Relaxed structures: C2/m HgCdO2(11-1) on P-1 Ca2V2O7(100)

2 cells of HgCdO2(11-1) on 1 of Ca2V2O7(100), with [112] along [010]; the film is strained by +4.2% and +0.5% in the plane and −3.4% along its normal. The learned potential PET-MAD placed the film on the substrate, for up to three pairs of terminations. DFT then relaxed up to 6 Å on each side of the interface, with the rest of the substrate held and the rest of the film rigid, and the same atoms of each slab alone.

The interface (16 Ca, 16 Cd, 16 Hg, 88 O and 16 V atoms), relaxed in r2SCAN+rVV10:
152
Lattice="6.9153 0 0 0.4812 6.9786 0 0 0 57.6" pbc="T T F"
O 3.115 6.958 6.729
O 1.125 4.556 7.31
O 3.896 2.444 7.419
O 6.563 6.928 7.539
Ca 3.404 4.818 7.801
V 2.854 1.15 7.859
Ca 6.195 2.265 7.889
V 7.047 5.513 8.262
O 1.402 1.728 8.51
O 5.666 4.49 8.634
O 3.518 0.086 9.201
O 1.081 5.937 9.719
O 3.14 4.281 9.993
O 5.636 1.743 10.179
V 4.377 0.66 10.613
Ca 0.959 1.126 10.823
O 0.653 3.53 10.874
Ca 5.218 4.008 10.98
V 1.84 4.676 10.986
O 3.27 1.517 11.533
O 5.474 6.328 11.469
O 1.59 6.157 12.129
O 2.763 4.128 12.554
O 0.611 1.787 13.177
O 5.825 3.978 13.27
V 2.43 5.574 13.68
Ca 5.954 6.308 13.733
Ca 2.925 2.143 13.784
O 3.626 6.713 13.845
V 6.431 2.647 14.145
O 5.12 1.58 14.521
O 1.097 5.858 14.665
O 3.218 4.276 15.017
O 0.329 3.132 15.605
O 2.45 1.55 15.958
O 5.343 5.828 16.101
V 4.032 4.761 16.478
O 6.836 0.695 16.777
Ca 0.622 5.265 16.838
Ca 4.508 1.099 16.89
V 1.116 1.834 16.943
O 4.637 3.43 17.352
O 2.936 5.62 17.445
O 0.784 3.28 18.068
O 1.957 1.25 18.494
O 7.202 5.889 19.117
O 5.02 1.101 19.21
V 1.625 2.696 19.619
Ca 5.148 3.431 19.672
Ca 2.6 6.244 19.724
O 2.821 3.836 19.785
V 6.106 6.748 20.084
O 4.795 5.681 20.461
O 0.292 2.981 20.604
O 2.412 1.399 20.957
O 6.439 0.255 21.544
O 2.125 5.651 21.897
O 4.537 2.951 22.041
V 3.226 1.884 22.417
O 6.511 4.796 22.716
Ca 6.732 2.388 22.777
Ca 4.184 5.201 22.829
V 0.792 5.936 22.882
O 3.831 0.552 23.292
O 2.131 2.743 23.384
O 6.894 0.403 24.008
O 1.633 5.352 24.433
O 6.412 3.027 25.027
O 4.653 5.171 25.098
Ca 4.396 0.509 25.609
V 1.348 6.816 25.572
O 2.065 0.966 25.684
Ca 1.831 3.38 25.687
V 5.278 3.853 25.941
O 4.034 2.761 26.349
O 6.47 0.205 26.567
O 2.099 5.545 26.873
O 6.114 4.414 27.395
O 1.335 2.669 27.89
O 4.419 6.965 27.953
V 3.038 5.965 28.328
V 6.845 3.251 28.593
Ca 6.693 6.572 28.752
Ca 3.376 2.189 28.857
O 5.787 1.984 29.047
O 3.523 4.537 29.012
O 2.025 6.926 29.307
O 7.202 4.338 29.793
O 3.121 2.297 31.132
Hg 5.081 2.393 31.685
Cd 1.748 4.165 31.694
Cd 1.572 0.648 31.756
O 3.353 5.782 31.85
Hg 5.319 5.887 31.84
O 7.301 6.059 31.996
O 7.047 2.444 32.07
O 1.659 0.697 34.038
O 1.865 4.122 33.966
Cd 0.25 2.517 34.344
Cd 0.545 6.005 34.329
Hg 3.604 0.763 34.426
Hg 3.811 4.261 34.378
O 5.558 0.849 34.789
O 5.768 4.378 34.772
O 0.541 2.409 36.529
O 0.781 5.898 36.529
Cd 5.79 0.904 37.074
Hg 2.452 2.648 37.075
Cd 6.031 4.393 37.074
Hg 2.693 6.137 37.075
O 4.363 2.889 37.617
O 4.604 6.378 37.617
O 6.303 0.707 39.264
O 6.544 4.197 39.264
Hg 1.299 0.946 39.81
Cd 4.878 2.691 39.809
Hg 1.54 4.436 39.81
Cd 5.118 6.181 39.809
O 3.21 1.187 40.352
O 3.451 4.677 40.352
O 5.391 2.495 41.999
O 5.631 5.984 41.999
Cd 3.725 0.99 42.544
Hg 0.387 2.734 42.545
Cd 3.965 4.479 42.544
Hg 0.627 6.223 42.545
O 2.298 2.975 43.087
O 2.539 6.464 43.087
O 4.238 0.793 44.734
O 4.479 4.283 44.734
Hg 6.149 1.032 45.28
Cd 2.812 2.778 45.279
Hg 6.39 4.522 45.28
Cd 3.053 6.267 45.279
O 1.145 1.274 45.822
O 1.386 4.763 45.822
O 3.035 2.813 47.572
O 3.276 6.303 47.572
Hg 4.983 2.913 47.937
Hg 5.224 6.403 47.937
Cd 1.402 1.171 48.042
Cd 1.643 4.66 48.042
O 6.933 3.019 48.299
O 7.173 6.508 48.299
O 1.509 1.221 50.389
O 1.75 4.711 50.389
Cd 6.992 3.027 50.562
Cd 7.233 6.516 50.562
Hg 3.497 1.283 50.687
Hg 3.737 4.772 50.687
O 5.478 1.349 50.871
O 5.718 4.838 50.871

The strained slab of C2/m HgCdO2(11-1) alone (16 Cd, 16 Hg and 32 O atoms), relaxed in r2SCAN+rVV10:
64
Lattice="6.9153 0 0 0.4812 6.9786 0 0 0 33.6" pbc="T T F"
O 3.144 2.314 7.149
O 3.386 5.803 7.153
Hg 5.126 2.371 7.316
Hg 5.368 5.86 7.316
Cd 1.623 0.631 7.429
Cd 1.863 4.12 7.429
O 0.204 2.432 7.585
O 0.447 5.922 7.584
O 1.668 0.639 9.693
O 1.909 4.127 9.693
Cd 0.29 2.484 9.949
Cd 0.532 5.973 9.949
Hg 3.624 0.74 10.042
Hg 3.865 4.23 10.042
O 5.582 0.835 10.392
O 5.822 4.325 10.391
O 0.55 2.386 12.155
O 0.791 5.875 12.155
Cd 5.799 0.881 12.699
Hg 2.461 2.625 12.7
Cd 6.04 4.37 12.699
Hg 2.702 6.114 12.7
O 4.373 2.866 13.243
O 4.613 6.355 13.243
O 6.312 0.684 14.89
O 6.553 4.173 14.89
Hg 1.308 0.923 15.435
Cd 4.887 2.668 15.434
Hg 1.549 4.412 15.435
Cd 5.128 6.158 15.434
O 3.22 1.164 15.978
O 3.46 4.654 15.978
O 5.4 2.472 17.625
O 5.641 5.961 17.625
Cd 3.734 0.967 18.169
Hg 0.396 2.711 18.171
Cd 3.975 4.456 18.169
Hg 0.637 6.2 18.171
O 2.307 2.952 18.713
O 2.548 6.441 18.713
O 4.247 0.77 20.36
O 4.488 4.26 20.36
Hg 6.159 1.01 20.905
Cd 2.822 2.755 20.904
Hg 6.399 4.499 20.905
Cd 3.062 6.244 20.904
O 1.154 1.251 21.448
O 1.395 4.74 21.448
O 3.044 2.79 23.197
O 3.285 6.28 23.197
Hg 4.992 2.89 23.563
Hg 5.233 6.38 23.563
Cd 1.412 1.148 23.667
Cd 1.652 4.637 23.667
O 6.942 2.996 23.924
O 7.182 6.485 23.924
O 1.518 1.198 26.015
O 1.759 4.688 26.015
Cd 7.001 3.004 26.188
Cd 7.242 6.493 26.188
Hg 3.506 1.26 26.313
Hg 3.747 4.75 26.313
O 5.487 1.326 26.497
O 5.727 4.815 26.497
